Relaxed structures from a DFT study of S on As's site at the As core of the 90° Shockley partial in GaAs (F-43m)

They can include metastable forms and reference structures, such as a clean host or a free molecule. Learned potentials proposed many of the starting structures, and made any amorphous part.

The defect in the dipole's cell (As287Ga288S, charge +1), relaxed in r2SCAN:
576
Lattice="19.6274 -19.6999 0.0151 21.968 19.6999 -0.0305 0 0 16.0337" pbc="T T T"
As 20.433 -16.825 0.012
Ga 22.726 -15.997 0.011
As 15.68 -13.533 0.013
As 22.625 -13.54 0.008
Ga 18.004 -12.71 0.013
As 10.982 -10.251 0.023
As 17.971 -10.25 0.009
Ga 20.291 -9.434 0.006
As 20.326 -6.974 0.005
As 27.196 -6.994 -0.003
Ga 22.642 -6.152 0.001
Ga 29.496 -6.216 0.005
Ga 8.597 -6.115 0.018
Ga 15.706 -6.138 0
As 29.576 -3.758 0.03
As 8.503 -3.659 0.017
As 22.766 -3.691 -0.001
Ga 3.808 -2.864 0.015
Ga 18.193 -2.866 -0.001
As 18.535 -0.422 -0.001
Ga 1.105 0.417 0.023
As 35.445 2.816 0.014
As 21.14 2.872 -0.006
Ga 16.64 3.749 -0.003
Ga 23.468 3.711 -0.008
Ga 37.759 3.71 -0.008
As 30.602 6.107 0.032
As 16.71 6.186 0.002
As 23.581 6.165 -0.004
Ga 19.003 6.987 -0.005
Ga 25.909 6.98 0.002
Ga 32.94 6.961 0.002
As 19.025 9.435 -0.001
As 25.947 9.439 -0.002
Ga 14.425 10.194 0.026
Ga 21.322 10.263 -0.008
Ga 28.273 10.263 0.011
As 14.412 12.65 0.049
As 21.282 12.719 -0.012
As 28.247 12.727 -0.005
Ga 16.702 13.451 -0.013
Ga 23.585 13.545 -0.012
As 23.469 16 -0.02
Ga 18.838 16.801 -0.009
As 3.444 -0.415 0.079
Ga 7.908 0.396 0.058
Ga 30.58 3.624 0.087
Ga 31.879 -3.013 0.209
Ga 13.889 0.615 0.267
As 32.422 -0.646 0.748
Ga 11.644 0.605 1.301
As 34.697 -0.626 1.768
Ga 12.181 -6.049 1.943
As 12.243 -3.567 1.851
As 28.779 -0.463 1.946
Ga 24.323 0.432 1.931
As 10.97 2.928 1.894
Ga 8.709 7.012 1.943
As 16.985 -16.814 2.015
Ga 19.292 -15.982 2.018
As 19.173 -13.532 2.013
As 26.05 -13.503 1.987
Ga 14.475 -12.741 2.018
Ga 21.48 -12.714 2.01
As 14.469 -10.26 2.01
As 21.442 -10.259 2.007
As 28.314 -10.25 1.986
Ga 30.626 -9.507 1.997
Ga 9.819 -9.386 2.031
Ga 16.805 -9.431 2.015
Ga 23.743 -9.434 2.006
As 30.607 -7.061 2.003
As 16.843 -6.963 2.019
As 23.77 -6.981 2.004
As 9.83 -6.896 2.017
Ga 19.18 -6.151 2.011
Ga 26.072 -6.175 1.998
As 5.022 -3.669 2.027
As 19.309 -3.69 2.015
As 26.163 -3.716 1.995
Ga 35.102 -3.036 2.004
Ga 21.645 -2.855 2
Ga 28.455 -2.914 2
Ga 14.687 -2.809 1.978
As 21.972 -0.407 1.983
Ga 17.501 0.412 2.03
Ga 39.274 0.436 1.974
As 4.24 2.873 2
As 17.716 2.87 2.002
As 24.634 2.877 1.986
Ga 34.158 3.579 2.012
Ga 20.017 3.698 2.002
Ga 27.003 3.677 1.998
Ga 6.496 3.754 1.96
Ga 13.212 3.814 1.967
As 27.087 6.143 2.001
As 34.102 6.077 1.998
As 13.27 6.235 1.999
As 20.128 6.154 2.001
Ga 29.435 6.948 2.042
Ga 15.573 6.979 2.007
Ga 22.434 6.988 2.001
As 15.582 9.419 2.021
As 22.472 9.446 2
As 29.464 9.433 2.015
Ga 17.874 10.231 2.005
Ga 24.787 10.273 2.001
As 17.837 12.681 2.004
As 24.761 12.733 1.996
Ga 20.123 13.52 1.995
Ga 27.08 13.571 2.002
As 20 15.974 1.984
Ga 22.283 16.819 1.982
As 21.955 19.275 1.988
Ga 32.898 -6.327 2.088
Ga 7.345 -2.792 2.064
As 15.212 -0.399 2.059
Ga 4.648 0.424 2.066
As 31.708 2.773 2.138
S 32.854 -3.877 2.223
As 7.03 -0.339 2.203
Ga 31.016 0.41 2.451
As 11.756 -0.362 3.632
Ga 11.194 -2.751 3.913
As 38.074 -0.428 3.916
Ga 27.638 0.415 3.905
Ga 35.704 0.426 3.903
Ga 9.859 3.797 3.922
As 9.846 6.231 3.94
As 20.442 -16.822 4.02
Ga 22.735 -15.995 4.022
As 15.679 -13.54 4.017
As 22.621 -13.544 4.014
Ga 18.004 -12.716 4.016
Ga 24.912 -12.724 4.006
As 10.983 -10.26 4.028
As 17.974 -10.258 4.014
As 24.867 -10.276 4.006
Ga 27.161 -9.483 3.996
Ga 13.308 -9.384 4.006
Ga 20.293 -9.44 4.011
As 20.33 -6.982 4.01
As 27.157 -7.046 4.001
As 13.326 -6.897 3.983
Ga 29.465 -6.347 4.017
Ga 22.642 -6.153 4.006
Ga 15.684 -6.107 4.021
Ga 8.675 -5.999 4.028
As 29.46 -3.928 3.969
As 36.206 -3.781 4.03
As 22.763 -3.697 4.002
As 15.781 -3.641 4.029
As 8.7 -3.493 4.031
Ga 3.783 -2.876 4.019
Ga 25.074 -2.871 3.998
Ga 18.163 -2.847 4.017
As 3.442 -0.422 4.018
As 25.344 -0.419 3.973
Ga 1.127 0.423 3.997
Ga 14.054 0.394 4.046
Ga 20.872 0.423 4.022
As 28.145 2.834 4.025
As 14.285 2.868 3.955
As 21.154 2.874 4.002
As 35.417 2.863 4
As 7.575 2.997 3.989
Ga 16.578 3.682 4
Ga 23.483 3.707 3.995
Ga 37.76 3.705 3.982
As 16.68 6.139 4.009
As 23.595 6.167 4
Ga 32.942 6.949 4.012
Ga 12.136 7.011 3.999
Ga 18.98 6.958 4.004
Ga 25.924 6.992 4.002
As 12.127 9.443 4.007
As 19.012 9.411 4.005
As 25.97 9.46 4.001
Ga 14.43 10.2 4.022
Ga 21.309 10.249 4.004
Ga 28.302 10.304 4.011
As 21.272 12.705 4
As 28.307 12.787 4
Ga 16.7 13.469 4.015
Ga 23.574 13.533 3.996
As 23.451 15.987 3.987
Ga 18.833 16.82 3.966
As 18.525 -0.404 4.074
Ga 30.565 3.615 4.134
As 30.597 6.099 4.074
As 14.42 12.649 4.068
Ga 31.629 -3.032 4.304
Ga 8.069 0.606 4.288
As 31.16 -0.611 4.769
Ga 10.309 0.596 5.326
As 28.854 -0.619 5.758
As 34.78 -0.471 5.941
Ga 39.252 0.425 5.935
As 10.94 2.921 5.904
As 16.961 -16.822 6.019
Ga 19.276 -15.994 6.022
As 19.163 -13.539 6.023
As 26.044 -13.507 6.025
Ga 14.513 -12.697 6.022
Ga 21.473 -12.723 6.02
As 21.434 -10.267 6.017
As 28.306 -10.264 6.001
As 14.488 -10.231 6.007
Ga 30.606 -9.494 6.03
Ga 9.819 -9.39 6.032
Ga 16.82 -9.421 6.016
Ga 23.735 -9.445 6.009
As 30.599 -7.06 6.041
As 16.858 -6.962 6.01
As 23.758 -6.994 6.011
As 9.83 -6.9 6.03
Ga 26.061 -6.205 6.01
Ga 12.178 -6.051 6.008
Ga 19.191 -6.15 6.013
As 26.14 -3.758 6.003
As 4.997 -3.699 6.015
As 19.321 -3.695 6.008
As 12.23 -3.564 6.006
Ga 28.439 -3.025 5.979
Ga 21.655 -2.862 6.009
Ga 35.092 -2.925 6.029
Ga 7.305 -2.812 6.014
As 21.988 -0.415 6.017
Ga 24.303 0.443 5.998
As 4.234 2.876 6.014
As 17.695 2.866 6.01
As 24.618 2.887 6.008
Ga 13.23 3.709 5.968
Ga 20.011 3.687 6.003
Ga 26.972 3.705 6.004
Ga 34.237 3.697 6.044
Ga 6.5 3.752 6.019
As 20.122 6.147 6.008
As 13.255 6.161 5.988
As 27.076 6.163 6.014
As 34.157 6.157 6.014
Ga 8.708 6.995 5.962
Ga 15.549 6.963 6.009
Ga 22.432 6.977 6.004
As 15.568 9.412 6.026
As 22.469 9.435 6.006
As 29.458 9.452 6.024
Ga 17.867 10.216 6.008
Ga 24.784 10.259 6.005
As 17.84 12.664 6.01
As 24.751 12.717 6
Ga 20.117 13.531 5.999
Ga 27.067 13.548 5.998
As 19.987 15.989 5.98
Ga 22.277 16.827 5.985
As 21.972 19.287 5.966
Ga 32.89 -6.302 6.092
Ga 14.643 -2.78 6.056
As 6.748 -0.402 6.094
Ga 4.469 0.413 6.056
Ga 17.325 0.42 6.07
Ga 29.42 6.976 6.051
As 32.89 -3.866 6.165
As 14.933 -0.331 6.196
As 31.908 2.832 6.156
Ga 32.558 0.459 6.474
As 10.197 -0.389 7.636
Ga 10.815 -2.776 7.913
As 25.509 -0.42 7.935
Ga 27.896 0.424 7.9
Ga 35.935 0.401 7.898
Ga 9.872 3.765 7.924
As 20.431 -16.825 8.029
Ga 22.724 -15.997 8.028
As 15.683 -13.527 8.03
As 22.624 -13.54 8.024
Ga 18.006 -12.706 8.03
Ga 24.906 -12.683 8.016
As 10.983 -10.249 8.04
As 17.973 -10.247 8.025
As 24.878 -10.238 8.015
Ga 13.318 -9.412 8.016
Ga 20.293 -9.432 8.022
Ga 27.18 -9.443 8.005
As 20.328 -6.974 8.022
As 27.199 -6.993 8.015
As 13.358 -6.94 7.991
Ga 22.644 -6.152 8.018
Ga 29.499 -6.205 8.038
Ga 8.597 -6.115 8.035
Ga 15.707 -6.137 8.017
As 36.229 -3.794 8.008
As 8.502 -3.659 8.035
As 15.836 -3.682 8.012
As 22.773 -3.691 8.014
As 29.563 -3.746 8.026
Ga 3.805 -2.865 8.03
Ga 18.195 -2.866 8.017
Ga 25.093 -2.862 8.005
As 18.535 -0.421 8.016
As 38.226 -0.433 7.971
Ga 1.104 0.417 8.04
Ga 20.854 0.424 8
As 35.447 2.833 8.027
As 7.629 2.876 7.999
As 21.141 2.873 8.012
As 28.185 2.861 7.983
As 14.358 3 8.005
Ga 23.469 3.711 8.01
Ga 37.761 3.717 8.009
Ga 16.638 3.753 8.012
As 9.839 6.2 7.96
As 16.707 6.191 8.015
As 23.581 6.165 8.014
Ga 12.136 6.972 7.99
Ga 19.001 6.99 8.012
Ga 25.91 6.98 8.02
Ga 32.94 6.964 8.02
As 12.131 9.405 8.001
As 19.021 9.438 8.016
As 25.947 9.439 8.016
Ga 14.425 10.2 8.037
Ga 21.318 10.266 8.008
Ga 28.273 10.263 8.029
As 21.278 12.721 8.005
As 28.247 12.726 8.012
Ga 16.687 13.462 8.005
Ga 23.582 13.546 8.004
As 23.463 16 7.992
Ga 18.85 16.804 7.998
As 3.443 -0.415 8.095
Ga 7.907 0.395 8.075
Ga 30.583 3.627 8.107
As 30.603 6.11 8.05
As 14.403 12.643 8.08
Ga 31.864 -3.005 8.229
Ga 13.888 0.616 8.284
As 32.429 -0.622 8.744
Ga 11.644 0.605 9.318
As 34.721 -0.612 9.767
As 12.243 -3.567 9.868
Ga 24.327 0.429 9.948
As 10.969 2.927 9.91
As 16.983 -16.813 10.032
Ga 19.29 -15.983 10.035
As 19.172 -13.532 10.03
As 26.044 -13.51 10.004
Ga 14.476 -12.74 10.036
Ga 21.479 -12.715 10.027
As 14.47 -10.259 10.028
As 21.441 -10.26 10.024
As 28.303 -10.264 10.003
Ga 30.611 -9.517 10.015
Ga 9.819 -9.386 10.049
Ga 16.806 -9.43 10.032
Ga 23.742 -9.435 10.023
As 30.604 -7.087 10.021
As 16.845 -6.962 10.036
As 23.77 -6.982 10.021
As 9.83 -6.896 10.035
Ga 19.182 -6.15 10.028
Ga 26.072 -6.176 10.016
Ga 12.181 -6.049 9.961
As 5.018 -3.669 10.044
As 19.314 -3.69 10.032
As 26.171 -3.718 10.014
Ga 35.103 -3.03 10.024
Ga 21.652 -2.857 10.017
Ga 28.47 -2.928 10.028
Ga 14.687 -2.808 9.995
As 28.79 -0.472 9.966
As 21.975 -0.408 9.999
Ga 17.5 0.414 10.046
Ga 39.274 0.436 9.993
As 4.237 2.87 10.017
As 17.714 2.873 10.018
As 24.636 2.875 10.003
Ga 34.157 3.581 10.031
Ga 6.492 3.749 9.977
Ga 20.016 3.7 10.018
Ga 27.006 3.674 10.015
Ga 13.211 3.815 9.984
As 27.088 6.142 10.018
As 34.103 6.079 10.015
As 13.269 6.235 10.015
As 20.126 6.155 10.017
Ga 8.702 7.003 9.96
Ga 15.572 6.981 10.023
Ga 22.432 6.99 10.018
As 15.579 9.419 10.036
As 22.47 9.448 10.016
As 29.464 9.433 10.033
Ga 17.869 10.238 10.021
Ga 24.785 10.274 10.017
As 17.831 12.687 10.02
As 24.759 12.735 10.012
Ga 20.116 13.525 10.011
Ga 27.079 13.571 10.018
As 20.002 15.978 10.001
Ga 22.283 16.818 9.998
As 21.956 19.274 10.005
Ga 32.884 -6.305 10.125
Ga 7.342 -2.793 10.081
As 15.211 -0.398 10.075
Ga 4.645 0.421 10.083
Ga 29.436 6.947 10.061
As 7.028 -0.34 10.22
As 31.709 2.776 10.159
As 32.854 -3.873 10.253
Ga 31.03 0.407 10.468
As 11.756 -0.362 11.649
Ga 11.193 -2.751 11.929
As 38.072 -0.428 11.934
Ga 27.642 0.409 11.92
Ga 35.695 0.422 11.903
Ga 9.857 3.795 11.939
As 20.439 -16.824 12.037
Ga 22.733 -15.996 12.039
As 15.679 -13.541 12.035
As 22.619 -13.546 12.031
Ga 18.003 -12.716 12.033
Ga 24.91 -12.726 12.023
As 10.984 -10.261 12.046
As 17.974 -10.258 12.031
As 24.864 -10.279 12.023
Ga 27.157 -9.485 12.012
Ga 13.308 -9.385 12.024
Ga 20.293 -9.44 12.028
As 20.331 -6.982 12.027
As 27.155 -7.05 12.019
As 13.327 -6.897 12
Ga 29.461 -6.341 12.021
Ga 22.642 -6.153 12.023
Ga 15.684 -6.107 12.037
Ga 8.675 -6 12.045
As 29.461 -3.925 12.015
As 36.237 -3.77 12.043
As 22.77 -3.697 12.021
As 15.782 -3.641 12.045
As 8.698 -3.493 12.048
Ga 3.78 -2.877 12.038
Ga 25.084 -2.874 12.018
Ga 18.165 -2.847 12.032
As 3.44 -0.423 12.037
As 25.347 -0.42 11.99
Ga 1.125 0.422 12.015
Ga 20.872 0.423 12.036
As 28.147 2.83 12.043
As 14.284 2.868 11.972
As 21.153 2.874 12.017
As 35.416 2.86 12.019
As 7.573 2.995 12.006
Ga 16.578 3.683 12.017
Ga 23.483 3.706 12.01
Ga 37.757 3.703 12
As 16.679 6.14 12.026
As 9.845 6.227 11.956
As 23.594 6.167 12.015
Ga 32.942 6.946 12.03
Ga 12.134 7.008 12.017
Ga 18.978 6.96 12.02
Ga 25.924 6.992 12.018
As 12.127 9.438 12.021
As 19.009 9.413 12.02
As 25.969 9.461 12.017
Ga 14.435 10.187 12.048
Ga 21.307 10.251 12.021
Ga 28.301 10.304 12.028
As 21.27 12.707 12.015
As 28.306 12.787 12.017
Ga 16.688 13.479 12.031
Ga 23.572 13.534 12.013
As 23.448 15.987 12.007
Ga 18.851 16.822 11.997
As 18.525 -0.403 12.089
Ga 14.054 0.394 12.063
As 30.598 6.097 12.094
As 14.423 12.619 12.083
Ga 30.566 3.611 12.155
Ga 31.664 -3.044 12.262
Ga 8.069 0.605 12.305
As 31.151 -0.642 12.783
Ga 10.308 0.595 13.343
As 28.851 -0.62 13.78
Ga 39.247 0.422 13.949
As 10.94 2.92 13.921
As 16.96 -16.824 14.038
Ga 19.275 -15.995 14.04
As 19.162 -13.541 14.04
As 26.043 -13.508 14.041
Ga 14.511 -12.701 14.039
Ga 21.472 -12.724 14.038
As 21.433 -10.267 14.035
As 28.306 -10.266 14.016
As 14.487 -10.234 14.025
Ga 30.605 -9.496 14.04
Ga 9.819 -9.391 14.048
Ga 16.819 -9.423 14.033
Ga 23.734 -9.445 14.026
As 30.599 -7.063 14.047
As 16.857 -6.963 14.027
As 23.756 -6.994 14.029
As 9.829 -6.9 14.046
Ga 19.19 -6.151 14.029
Ga 26.059 -6.204 14.024
Ga 12.177 -6.051 14.025
As 26.142 -3.757 14.034
As 4.997 -3.699 14.033
As 19.32 -3.695 14.024
As 12.23 -3.564 14.022
Ga 28.441 -3.024 14.002
Ga 21.654 -2.862 14.024
Ga 35.081 -2.94 14.022
Ga 7.305 -2.812 14.031
As 34.777 -0.482 13.953
As 21.987 -0.415 14.032
Ga 24.302 0.443 14.011
As 4.234 2.875 14.031
As 17.694 2.866 14.026
As 24.617 2.887 14.024
Ga 13.23 3.708 13.985
Ga 20.011 3.687 14.019
Ga 26.971 3.705 14.017
Ga 6.499 3.752 14.035
As 20.122 6.147 14.023
As 34.156 6.149 14.033
As 13.255 6.16 14.005
As 27.076 6.164 14.03
Ga 8.708 6.994 13.977
Ga 15.551 6.956 14.032
Ga 22.432 6.977 14.019
As 22.468 9.435 14.021
As 29.458 9.452 14.04
Ga 17.868 10.215 14.026
Ga 24.783 10.259 14.021
As 17.842 12.663 14.02
As 24.75 12.717 14.016
Ga 20.119 13.529 14.018
Ga 27.067 13.548 14.015
As 19.991 15.987 14.013
Ga 22.279 16.827 14.012
As 21.97 19.286 13.985
Ga 32.891 -6.307 14.09
Ga 14.643 -2.781 14.072
As 6.748 -0.402 14.112
Ga 4.469 0.413 14.073
Ga 17.325 0.42 14.086
Ga 34.235 3.686 14.063
Ga 29.419 6.976 14.067
As 15.572 9.403 14.052
As 32.878 -3.873 14.194
As 14.933 -0.331 14.213
As 31.908 2.814 14.179
Ga 32.547 0.428 14.471
As 10.198 -0.389 15.653
Ga 10.816 -2.775 15.929
Ga 27.888 0.429 15.909
Ga 35.926 0.378 15.914
Ga 9.873 3.766 15.941
Ga 24.908 -12.682 16.033
As 24.879 -10.238 16.032
Ga 13.317 -9.414 16.033
Ga 27.182 -9.444 16.019
As 13.357 -6.942 16.008
As 36.204 -3.808 16.018
As 15.834 -3.683 16.028
Ga 25.081 -2.859 16.023
As 25.503 -0.417 15.953
As 38.221 -0.438 15.99
Ga 20.853 0.424 16.016
As 7.63 2.877 16.016
As 28.181 2.864 15.999
As 14.359 2.998 16.022
As 9.841 6.202 15.977
Ga 12.138 6.971 16.007
As 12.132 9.407 16.015
